Relaxed crystal structures

NaLiAl2Te4 (I-42m), relaxed in r2SCAN+rVV10:
{"group": "I-42m", "cell": {"a": 6.035, "c": 13.9}, "sites": [["Li", "2a", 0, 0, 0], ["Na", "2b", 0, 0, 0.5], ["Al", "4d", 0, 0.5, 0.25], ["Te", "8i", 0.2375, 0.2375, 0.1384]]}

KHg2AlTe4 (I-42m), relaxed in r2SCAN+rVV10:
{"group": "I-42m", "cell": {"a": 7.596, "c": 9.342}, "sites": [["Al", "2a", 0, 0, 0], ["K", "2b", 0, 0, 0.5], ["Hg", "4d", 0, 0.5, 0.25], ["Te", "8i", 0.2082, 0.2082, 0.14]]}

NaHg2AlTe4 (I-42m), relaxed in r2SCAN+rVV10:
{"group": "I-42m", "cell": {"a": 6.761, "c": 11.953}, "sites": [["Al", "2a", 0, 0, 0], ["Na", "2b", 0, 0, 0.5], ["Hg", "4d", 0, 0.5, 0.25], ["Te", "8i", 0.2275, 0.2275, 0.1209]]}

NaHg2GaTe4 (I-42m), relaxed in r2SCAN+rVV10:
{"group": "I-42m", "cell": {"a": 6.756, "c": 11.977}, "sites": [["Ga", "2a", 0, 0, 0], ["Na", "2b", 0, 0, 0.5], ["Hg", "4d", 0, 0.5, 0.25], ["Te", "8i", 0.2274, 0.2274, 0.1214]]}
